Relaxed structures from a DFT study of these cases:
- an O vacancy with added H near the interface of amorphous HfO2 on amorphous Al2O3
- an O vacancy near the interface of amorphous HfO2 on amorphous Al2O3

They can include metastable forms and reference structures, such as a clean host or a free molecule. Learned potentials proposed many of the starting structures, and made any amorphous part.

A periodic cell (Al52HHf40O157, charge +1), relaxed in r2SCAN:
250
Lattice="11 0 0 0 11 0 0 0 23.3476" pbc="T T T"
Al 3.302 7.169 0.025
O 0.754 4.523 0.152
Hf 0.047 6.563 0.239
Hf 4.692 2.293 0.445
Hf 1.195 9.511 0.363
O 2.417 0.175 0.55
O 9.673 3.083 0.518
O 3.749 5.46 0.535
O 7.137 7.271 0.612
Hf 8.174 1.844 0.818
Hf 4.525 9.992 0.986
Hf 8.083 8.948 1.108
O 1.747 7.608 1.167
O 10.08 8.25 1.159
O 4.427 7.832 1.329
O 8.605 10.987 1.486
O 7.475 4.981 1.592
O 0.987 1.943 1.686
O 6.325 9.829 1.81
Hf 5.351 5.815 1.851
O 4.411 1.154 2.018
O 5.062 3.757 1.953
O 10.188 5.659 2.019
Hf 0.075 3.778 2.153
O 0.898 9.853 2.378
O 7.067 1.77 2.628
O 3.449 9.94 2.666
Hf 2.343 0.723 2.765
O 1.651 4.406 3.043
Hf 2.905 8 3.071
Hf 10.68 8.303 3.163
O 8.453 9.031 3.182
Hf 8.434 5.268 3.333
O 3.916 6.284 3.327
Hf 7.388 10.898 3.38
O 9.548 3.492 3.547
O 6.6 6.464 3.5
Hf 5.277 2.631 3.661
O 1.203 7.151 3.7
O 3.468 1.83 4.14
O 9.428 6.956 4.203
O 7.082 3.974 4.348
O 8.966 0.563 4.498
O 1.249 0.855 4.456
O 4.498 4.229 4.596
Hf 2.587 5.173 4.601
Hf 7.461 7.935 4.738
O 6.356 9.749 4.731
O 3.2 8.513 4.966
O 10.779 9.139 4.992
O 6.449 1.556 5.15
Hf 8.384 2.515 5.056
Hf 10.759 0.093 5.489
O 1.889 3.521 5.572
Hf 5.714 5.556 5.608
O 7.75 6.051 5.76
O 5.752 7.581 5.862
Hf 4.628 9.272 6.02
O 4.16 0.25 6.066
Hf 2.616 1.627 6.097
O 1.308 6.054 6.06
Hf 10.496 7.189 6.133
O 10.278 2.08 6.206
O 10.037 5.104 6.174
O 8.574 8.604 6.24
O 3.806 5.854 6.451
O 1.396 0.016 6.847
O 8.093 3.178 6.919
O 4.332 2.811 6.958
Hf 0.628 4.132 7.017
Hf 5.644 1.229 7.156
O 0.9 8.195 7.342
O 9.883 10.609 7.425
O 7.722 0.806 7.503
O 6.274 5.027 7.505
Hf 8.398 5.119 7.504
Hf 7.912 9.817 7.607
Hf 2.557 6.936 7.652
O 5.87 10.113 7.679
O 1.591 2.437 7.838
O 9.553 6.945 7.924
O 3.691 8.691 7.851
Hf 9.405 1.79 8.084
O 10.044 3.811 8.441
O 1.492 5.327 8.418
Hf 0.625 9.925 8.366
O 3.834 0.803 8.63
Hf 4.875 4.027 8.555
O 5.989 2.356 8.877
O 4.082 5.886 9.224
O 10.961 0.815 9.38
O 8.382 9.223 9.418
Hf 4.274 9.966 9.4
Hf 2.182 1.658 9.605
O 8.351 5.485 9.592
O 3.24 3.482 9.704
O 2.1 10.351 9.735
Hf 9.39 7.34 9.929
O 10.981 8.643 9.939
O 8.842 2.184 10.019
O 2.257 7.297 9.96
O 5.787 8.484 10.007
Hf 2.211 5.179 10.287
O 5.875 0.002 10.366
O 0.83 3.694 10.503
Hf 9.585 4.039 10.492
O 5.705 4.017 10.732
Hf 5.563 1.961 10.841
Hf 4.466 7.154 10.772
O 10.553 5.988 10.984
Hf 7.203 9.658 11.051
O 3.7 1.445 11.229
O 3.635 8.997 11.211
Hf 10.177 0.857 11.306
Hf 1.535 8.914 11.338
O 1.261 1.399 11.601
O 8.327 7.863 11.638
O 8.239 0.267 11.783
Al 6.76 4.785 11.919
O 3.261 5.931 11.98
O 6.036 6.475 11.952
O 10.165 2.777 12.121
O 10.96 10.108 12.094
Al 0.928 3.114 12.195
Al 2.755 1.146 12.716
O 6.455 2.072 12.664
Al 0.017 6.179 12.661
O 1.22 7.449 12.805
Al 7.134 7.456 12.905
O 0.914 4.732 12.994
O 6.611 9.184 12.98
O 2.114 10.425 13.206
Al 8.096 1.337 13.312
O 2.277 2.798 13.374
O 9.822 0.75 13.648
Al 2.827 6.579 13.61
O 4.256 0.599 13.653
O 9.54 6.106 13.691
O 6.655 4.639 13.775
Al 0.323 10.66 13.854
Al 8.408 4.509 14.027
O 3.554 8.194 14.008
Al 5.598 1.571 14.163
O 8.622 2.788 14.289
Al 3.557 9.999 14.265
O 7.006 0.525 14.534
O 4.42 5.904 14.488
H 9.773 6.582 14.541
Al 1.598 4.043 14.642
O 6.79 7.306 14.701
Al 6.769 9.794 14.66
O 0.842 1.165 14.904
Al 10.227 2.095 14.893
Al 5.452 4.641 15.071
O 1.981 5.813 15.053
Al 4.87 7.565 15.074
O 10.774 9.633 15.189
O 5.236 2.858 15.328
O 10.861 3.802 15.259
O 5.168 9.482 15.346
O 8.164 9.244 15.604
O 8.429 5.152 15.794
O 3.023 10.764 15.776
Al 2.179 1.313 16.043
O 2.41 3.168 15.988
Al 8.118 7.449 15.968
O 9.908 7.112 16.084
O 9.62 1.225 16.316
Al 10.229 5.079 16.422
Al 9.307 10.437 16.35
Al 0.04 8.466 16.48
O 4.298 7.373 16.728
Al 2.234 6.242 16.796
O 5.861 4.905 16.854
Al 4.324 10.314 17.004
Al 5.484 2.428 17.105
O 1.597 7.917 17.129
O 5.253 0.763 17.194
Al 7.629 4.624 17.325
O 0.662 5.529 17.328
O 7.226 2.837 17.354
O 7.315 7.234 17.517
Al 8.495 1.653 17.575
O 10.323 9.684 17.621
O 8.007 10.972 17.626
O 2.469 1.532 17.75
Al 2.542 3.367 17.781
O 9.569 4.315 17.914
O 3.167 5.177 17.876
Al 5.571 7.676 17.882
O 5.518 9.395 18.084
O 2.947 10.067 18.207
O 4.402 3.177 18.384
Al 4.888 4.993 18.426
Al 2.106 8.649 18.676
Al 6.911 10.237 18.752
O 1.154 3.553 18.926
Al 0.145 5.06 19.031
O 7.627 5.134 19.047
O 9.12 2.048 19.144
O 5.303 6.58 19.193
Al 10.683 10.378 19.234
Al 2.673 0.506 19.261
Al 8.008 6.963 19.294
O 9.741 6.848 19.467
O 7.678 8.847 19.547
O 0.844 0.637 19.559
Al 8.816 3.834 19.591
O 0.664 8.982 19.656
O 1.13 6.264 19.94
O 3.061 7.931 19.939
O 6.706 0.443 20.101
Al 0.99 2.32 20.193
O 2.746 2.012 20.269
O 5.366 4.433 20.26
Al 3.982 3.221 20.39
Al 0.001 7.551 20.446
O 9.443 10.779 20.395
O 10.269 4.237 20.537
O 3.774 10.66 20.546
Al 8.267 1.287 20.551
Al 2.693 6.322 20.78
O 7.845 3.057 20.878
Al 5.71 6.085 20.998
O 7.265 6.962 21.014
O 2.99 4.545 21.12
Al 3.973 8.904 21.148
Al 5.282 0.32 21.262
Al 7.249 8.701 21.256
O 5.068 2.248 21.42
O 5.664 9.38 21.535
Al 6.384 3.493 21.656
O 4.319 6.978 21.722
O 0.479 2.426 21.909
Al 9.548 10.63 22.144
O 0.043 8.081 22.151
O 8.486 1.017 22.32
Al 10.374 3.879 22.357
O 6.373 5.101 22.43
O 1.935 6.36 22.421
O 8.394 9.315 22.455
O 9.439 5.54 22.72
O 3.113 8.979 22.784
Al 2.506 4.574 22.901
O 0.085 10.96 22.893
O 5.17 0.399 23.04
O 2.826 2.81 23.23
Al 1.347 1.564 23.289
O 6.624 2.725 23.306
Al 7.774 5.734 23.333

A periodic cell (Al52HHf40O157, charge +3), relaxed in HSE06:
250
Lattice="11 0 0 0 11 0 0 0 23.3476" pbc="T T T"
Al 3.328 7.155 0.009
O 0.76 4.492 0.13
Hf 0.069 6.525 0.239
Hf 1.212 9.466 0.292
Hf 4.697 2.26 0.425
O 9.677 3.068 0.493
O 3.787 5.442 0.52
O 2.447 0.133 0.559
O 7.115 7.226 0.636
Hf 8.174 1.829 0.778
Hf 8.066 8.915 1.032
Hf 4.506 9.993 1.005
O 10.055 8.198 1.131
O 1.796 7.601 1.162
O 4.411 7.827 1.345
O 8.59 10.97 1.464
O 7.482 4.956 1.559
O 0.969 1.885 1.654
Hf 5.389 5.785 1.798
O 6.327 9.801 1.766
O 5.076 3.72 1.946
O 4.422 1.095 2.007
O 10.19 5.592 1.996
Hf 0.045 3.706 2.085
O 0.906 9.851 2.315
O 7.087 1.761 2.641
Hf 2.335 0.678 2.727
O 3.48 9.889 2.798
O 1.697 4.357 2.866
Hf 2.895 7.957 3.05
Hf 10.659 8.374 3.11
O 8.447 9.015 3.126
Hf 8.47 5.254 3.271
O 3.936 6.272 3.321
Hf 7.413 10.869 3.295
O 9.546 3.466 3.515
O 6.62 6.434 3.487
Hf 5.286 2.581 3.646
O 1.168 7.206 3.598
O 3.448 1.824 4.091
O 9.422 6.967 4.146
O 7.107 3.998 4.347
O 1.244 0.813 4.416
Hf 2.603 5.025 4.407
O 8.932 0.538 4.486
O 4.523 4.206 4.544
Hf 7.466 7.941 4.688
O 6.342 9.746 4.664
Hf 8.378 2.499 5.026
O 10.756 9.15 4.955
O 6.433 1.612 5.224
O 3.16 8.226 5.235
Hf 10.741 0.1 5.456
O 1.827 3.482 5.47
Hf 5.792 5.545 5.487
O 1.346 6.042 5.807
O 7.797 6.09 5.752
O 5.737 7.568 5.796
Hf 2.591 1.615 6.025
Hf 4.705 9.341 5.976
O 4.161 0.27 6.068
O 10.256 2.038 6.141
Hf 10.389 7.226 6.073
O 10.086 5.146 6.198
O 8.566 8.639 6.196
O 3.909 5.624 6.591
O 1.384 0.05 6.826
O 4.269 2.789 6.824
O 8.167 3.176 6.91
Hf 0.741 4.239 6.963
Hf 2.608 7.182 7.024
Hf 5.615 1.315 7.237
O 0.828 8.218 7.262
O 6.306 4.996 7.411
O 9.872 10.653 7.413
Hf 8.396 5.114 7.48
Hf 7.916 9.855 7.595
O 5.869 10.111 7.599
O 7.668 0.848 7.67
O 1.69 2.532 7.811
O 3.679 8.751 7.826
O 9.486 6.96 7.881
Hf 9.438 1.784 8.036
Hf 4.611 4.26 8.19
O 1.673 5.565 8.26
O 10.217 3.789 8.354
Hf 0.637 9.972 8.36
O 3.934 0.884 8.651
O 5.853 2.72 8.939
O 0.01 0.865 9.357
O 8.396 9.233 9.373
Hf 4.293 10.029 9.396
O 4.193 5.93 9.467
Hf 2.217 1.745 9.611
O 8.443 5.399 9.587
O 3.324 3.594 9.713
O 2.124 10.42 9.699
Hf 9.464 7.375 9.857
O 0.044 8.687 9.916
O 8.907 2.26 9.963
O 5.769 8.538 10.015
Hf 2.232 5.381 10.144
O 5.935 0.047 10.337
Hf 9.806 4.072 10.286
O 2.31 7.369 10.424
O 0.96 3.793 10.462
Hf 5.553 1.969 10.81
O 10.608 6.016 10.925
Hf 4.444 7.342 10.901
H 4.283 3.996 11.071
Hf 7.261 9.639 11.063
O 3.686 1.442 11.2
Hf 10.195 0.965 11.297
O 3.676 9.229 11.254
Hf 1.549 9.054 11.403
O 8.351 7.809 11.47
O 1.263 1.519 11.607
O 5.063 3.887 11.65
O 8.312 0.268 11.739
O 10.172 2.961 12.025
O 10.965 10.206 12.08
Al 0.941 3.273 12.194
O 3.41 5.862 12.203
O 5.936 6.618 12.158
O 6.505 1.956 12.63
Al 2.748 1.225 12.726
Al 10.714 6.208 12.688
Al 5.136 5.206 12.842
Al 7.432 7.264 12.918
O 0.969 7.505 12.866
O 6.898 9.083 12.976
O 0.823 4.88 13.06
O 2.119 10.445 13.215
Al 8.105 1.299 13.303
O 8.973 5.965 13.284
O 2.274 2.926 13.357
O 4.237 0.648 13.641
O 9.882 0.869 13.584
Al 2.447 6.672 13.552
O 6.548 4.507 13.862
Al 0.322 10.712 13.861
O 3.492 8.102 13.953
Al 5.652 1.514 14.151
O 8.62 2.823 14.229
Al 8.273 4.529 14.179
Al 3.599 9.991 14.245
O 7.041 0.438 14.524
O 4.553 5.676 14.497
Al 6.838 9.674 14.641
Al 1.589 4.089 14.689
O 6.813 7.256 14.712
O 0.881 1.2 14.893
Al 10.238 2.152 14.891
Al 4.88 7.478 14.975
O 2.055 5.826 15.08
O 5.166 9.405 15.183
O 10.771 9.664 15.175
O 10.849 3.852 15.277
Al 5.521 4.458 15.324
O 5.304 2.674 15.489
O 8.191 9.178 15.664
O 8.412 5.184 15.848
O 3.127 10.801 15.774
Al 8.183 7.351 15.949
Al 2.215 1.328 16.036
O 2.427 3.173 15.991
O 9.974 7.074 16.1
O 9.63 1.23 16.275
Al 10.274 5.195 16.432
Al 9.306 10.423 16.369
Al 0.058 8.461 16.456
O 4.292 7.223 16.625
Al 2.344 6.262 16.821
O 5.902 4.867 16.987
O 1.626 7.922 17.125
Al 4.298 10.291 17.064
Al 5.571 2.291 17.277
O 0.751 5.517 17.333
O 7.285 2.845 17.429
Al 7.684 4.682 17.437
O 5.398 0.606 17.524
O 7.351 7.103 17.5
O 8.048 -0.001 17.63
Al 8.573 1.667 17.589
O 10.364 9.683 17.605
O 2.554 1.517 17.736
Al 2.576 3.353 17.787
Al 5.589 7.54 17.791
O 9.599 4.405 17.939
O 3.213 5.128 17.911
O 5.49 9.251 17.935
O 2.924 10.054 18.213
O 4.439 3.116 18.439
Al 4.906 4.928 18.516
Al 6.76 10.319 18.609
Al 2.087 8.635 18.691
O 1.176 3.512 18.91
Al 0.204 5.025 19.012
O 9.191 2.061 19.16
O 7.657 5.135 19.161
O 5.308 6.551 19.183
Al 10.688 10.363 19.218
Al 2.674 0.494 19.267
Al 7.998 7.01 19.301
O 7.566 8.894 19.44
O 0.847 0.631 19.517
O 9.711 6.946 19.519
Al 8.85 3.839 19.632
O 0.673 8.989 19.683
O 3.059 7.91 19.939
O 1.121 6.257 19.953
O 6.701 0.433 20.097
Al 0.979 2.296 20.181
O 2.733 1.984 20.29
O 5.352 4.418 20.293
Al 3.964 3.191 20.426
O 9.452 10.763 20.379
Al 8.275 1.258 20.523
O 10.317 4.229 20.539
Al 0.007 7.557 20.463
O 3.782 10.642 20.528
Al 2.694 6.306 20.783
O 7.857 3.023 20.877
Al 5.738 6.098 20.987
O 7.254 7.033 21.013
O 2.979 4.527 21.124
Al 3.983 8.887 21.132
Al 7.239 8.782 21.156
Al 5.286 0.293 21.259
O 5.063 2.237 21.449
O 5.655 9.39 21.538
Al 6.394 3.482 21.64
O 4.327 6.965 21.715
O 0.482 2.395 21.9
Al 9.57 10.623 22.119
O 0.112 8.083 22.179
O 8.504 1.002 22.305
Al 10.403 3.858 22.332
O 6.418 5.098 22.399
O 1.95 6.334 22.436
O 8.396 9.311 22.408
O 9.467 5.538 22.709
O 3.132 8.967 22.774
Al 2.519 4.552 22.9
O 0.114 10.945 22.863
O 5.167 0.371 23.042
O 2.83 2.783 23.234
Al 1.354 1.525 23.263
O 6.625 2.715 23.3
Al 7.8 5.727 23.303

A periodic cell (Al52HHf40O157, charge +3), relaxed in HSE06:
250
Lattice="11 0 0 0 11 0 0 0 23.3476" pbc="T T T"
Al 3.329 7.149 0.007
O 0.762 4.485 0.128
Hf 0.075 6.519 0.228
Hf 1.21 9.457 0.299
Hf 4.698 2.261 0.426
O 9.678 3.068 0.496
O 3.79 5.436 0.518
O 2.445 0.126 0.563
O 7.13 7.223 0.634
Hf 8.173 1.83 0.777
Hf 8.084 8.91 1.031
Hf 4.516 9.991 0.999
O 10.082 8.205 1.125
O 1.801 7.59 1.162
O 4.417 7.823 1.339
O 8.595 10.969 1.455
O 7.492 4.95 1.558
O 0.966 1.878 1.656
Hf 5.399 5.779 1.79
O 6.339 9.793 1.755
O 5.083 3.719 1.946
O 4.427 1.095 2.005
O 10.204 5.603 1.999
Hf 0.05 3.702 2.083
O 0.936 9.818 2.332
O 7.092 1.759 2.642
Hf 2.34 0.669 2.727
O 3.503 9.891 2.796
O 1.707 4.34 2.861
Hf 2.921 7.96 3.044
Hf 10.695 8.31 3.107
O 8.465 9.007 3.118
Hf 8.474 5.252 3.275
O 3.962 6.276 3.323
Hf 7.422 10.863 3.283
O 9.554 3.468 3.518
O 6.633 6.439 3.477
O 1.22 7.146 3.598
Hf 5.284 2.583 3.65
O 3.448 1.816 4.09
O 9.441 6.957 4.151
O 7.111 3.996 4.342
O 1.242 0.807 4.412
Hf 2.588 5.051 4.395
O 8.938 0.524 4.475
O 4.515 4.211 4.535
Hf 7.48 7.948 4.68
O 6.346 9.749 4.652
O 10.789 9.119 4.939
Hf 8.388 2.486 5.022
O 6.437 1.616 5.226
O 3.174 8.235 5.231
Hf 10.744 0.073 5.447
O 1.835 3.506 5.48
Hf 5.799 5.554 5.454
O 7.816 6.094 5.733
O 1.354 6.056 5.832
O 5.758 7.576 5.793
Hf 2.581 1.614 6.014
Hf 4.719 9.345 5.977
O 4.15 0.262 6.083
O 10.254 2.007 6.123
Hf 10.38 7.239 6.097
O 10.115 5.17 6.242
O 8.579 8.66 6.179
O 3.931 5.649 6.577
O 1.386 0.035 6.821
O 4.261 2.768 6.782
O 8.204 3.185 6.901
Hf 0.791 4.27 7
Hf 2.614 7.198 7.022
Hf 5.63 1.312 7.229
O 0.83 8.213 7.279
O 6.311 4.981 7.363
O 9.886 10.642 7.413
Hf 8.395 5.119 7.472
O 7.693 0.849 7.642
Hf 7.93 9.859 7.6
O 5.883 10.121 7.601
O 1.688 2.521 7.808
O 3.695 8.75 7.834
O 9.45 6.998 7.893
Hf 9.463 1.787 8.026
Hf 4.603 4.243 8.116
O 1.814 5.54 8.292
O 10.258 3.789 8.359
Hf 0.643 9.976 8.368
O 3.951 0.908 8.69
O 5.88 2.723 8.858
O 0.015 0.861 9.36
O 8.402 9.277 9.396
Hf 4.296 10.047 9.406
Hf 2.208 1.747 9.623
O 8.44 5.393 9.57
O 4.357 5.847 9.582
O 3.404 3.517 9.662
O 2.129 10.427 9.701
Hf 9.449 7.385 9.875
O 0.065 8.659 9.919
O 8.932 2.269 9.952
O 5.766 8.57 10.028
Hf 2.387 5.303 10.2
O 5.913 0.101 10.35
Hf 9.818 4.088 10.276
O 2.372 7.32 10.443
O 1.021 3.796 10.475
H 5.15 4.655 10.705
Hf 5.451 2.059 10.753
O 10.548 6.016 10.954
Hf 4.463 7.386 10.95
Hf 7.247 9.694 11.069
Hf 10.178 0.984 11.299
O 3.638 1.482 11.251
O 3.664 9.254 11.266
Hf 1.54 9.033 11.409
O 5.428 4.095 11.453
O 8.332 7.84 11.474
O 1.228 1.516 11.636
O 8.28 0.322 11.738
O 10.174 2.993 12.018
O 10.942 10.197 12.064
Al 0.94 3.281 12.206
O 3.442 5.796 12.212
O 5.926 6.691 12.225
O 6.398 1.972 12.614
Al 10.706 6.211 12.702
Al 2.702 1.218 12.759
Al 5.189 5.214 12.848
Al 7.445 7.316 12.943
O 0.981 7.495 12.861
O 6.911 9.128 12.991
O 0.83 4.893 13.069
O 2.085 10.419 13.218
Al 8.048 1.336 13.283
O 8.966 5.997 13.313
O 2.265 2.934 13.373
Al 2.454 6.633 13.547
O 9.851 0.876 13.571
O 4.178 0.642 13.68
Al 0.289 10.707 13.846
O 6.54 4.506 13.895
O 3.494 8.082 13.929
Al 5.598 1.518 14.147
O 8.602 2.839 14.202
Al 8.267 4.549 14.188
Al 3.565 9.975 14.253
O 7.006 0.471 14.522
O 4.548 5.675 14.496
Al 1.574 4.084 14.703
O 6.81 7.272 14.727
Al 6.818 9.708 14.655
O 0.866 1.196 14.875
Al 10.215 2.154 14.872
Al 4.88 7.476 14.97
O 2.054 5.817 15.088
O 5.145 9.409 15.183
O 10.748 9.665 15.171
O 10.829 3.854 15.271
Al 5.499 4.458 15.341
O 5.269 2.679 15.496
O 8.172 9.199 15.673
O 3.082 10.765 15.79
O 8.408 5.183 15.86
Al 2.19 1.31 16.04
O 2.401 3.159 15.999
Al 8.174 7.372 15.96
O 9.962 7.084 16.109
O 9.615 1.24 16.265
Al 10.259 5.197 16.436
Al 9.3 10.433 16.368
Al 0.051 8.467 16.457
O 4.283 7.224 16.621
Al 2.335 6.26 16.824
O 5.893 4.873 16.997
O 1.617 7.921 17.126
Al 4.283 10.279 17.064
Al 5.557 2.283 17.277
O 0.741 5.515 17.331
O 7.27 2.845 17.427
Al 7.674 4.68 17.442
O 5.384 0.599 17.514
O 7.343 7.107 17.508
O 8.042 0.005 17.632
Al 8.564 1.673 17.587
O 10.362 9.696 17.602
O 2.548 1.505 17.738
Al 2.569 3.342 17.79
Al 5.578 7.536 17.791
O 9.594 4.401 17.945
O 3.205 5.122 17.909
O 5.485 9.247 17.935
O 2.922 10.045 18.227
O 4.43 3.111 18.444
Al 4.896 4.926 18.521
Al 6.756 10.316 18.608
Al 2.079 8.63 18.695
O 1.171 3.506 18.911
Al 0.199 5.02 19.011
O 9.184 2.062 19.158
O 7.652 5.136 19.164
O 5.295 6.549 19.186
Al 10.683 10.364 19.219
Al 2.671 0.489 19.272
Al 7.993 7.011 19.302
O 7.565 8.897 19.443
O 0.844 0.628 19.523
O 9.706 6.941 19.518
Al 8.847 3.839 19.634
O 0.663 8.985 19.68
O 1.118 6.252 19.95
O 3.051 7.908 19.944
O 6.695 0.433 20.094
Al 0.975 2.292 20.184
O 2.73 1.981 20.292
O 5.349 4.416 20.295
Al 3.961 3.186 20.425
O 9.448 10.766 20.38
Al 8.271 1.258 20.52
O 10.317 4.222 20.541
Al 0.003 7.552 20.459
O 3.779 10.641 20.535
Al 2.692 6.302 20.781
O 7.854 3.024 20.878
Al 5.736 6.097 20.987
O 7.25 7.033 21.012
O 2.977 4.523 21.122
Al 3.98 8.885 21.134
Al 7.238 8.782 21.159
Al 5.285 0.293 21.26
O 5.062 2.235 21.449
O 5.653 9.388 21.543
Al 6.392 3.482 21.64
O 4.325 6.962 21.715
O 0.48 2.387 21.904
Al 9.569 10.626 22.119
O 0.115 8.073 22.173
O 8.502 1.004 22.304
Al 10.404 3.851 22.333
O 6.416 5.098 22.402
O 1.952 6.327 22.435
O 8.402 9.309 22.405
O 9.47 5.532 22.707
O 3.13 8.963 22.776
Al 2.521 4.546 22.899
O 0.114 10.938 22.868
O 5.171 0.374 23.042
O 2.829 2.778 23.235
Al 1.354 1.517 23.265
O 6.625 2.716 23.299
Al 7.805 5.722 23.301
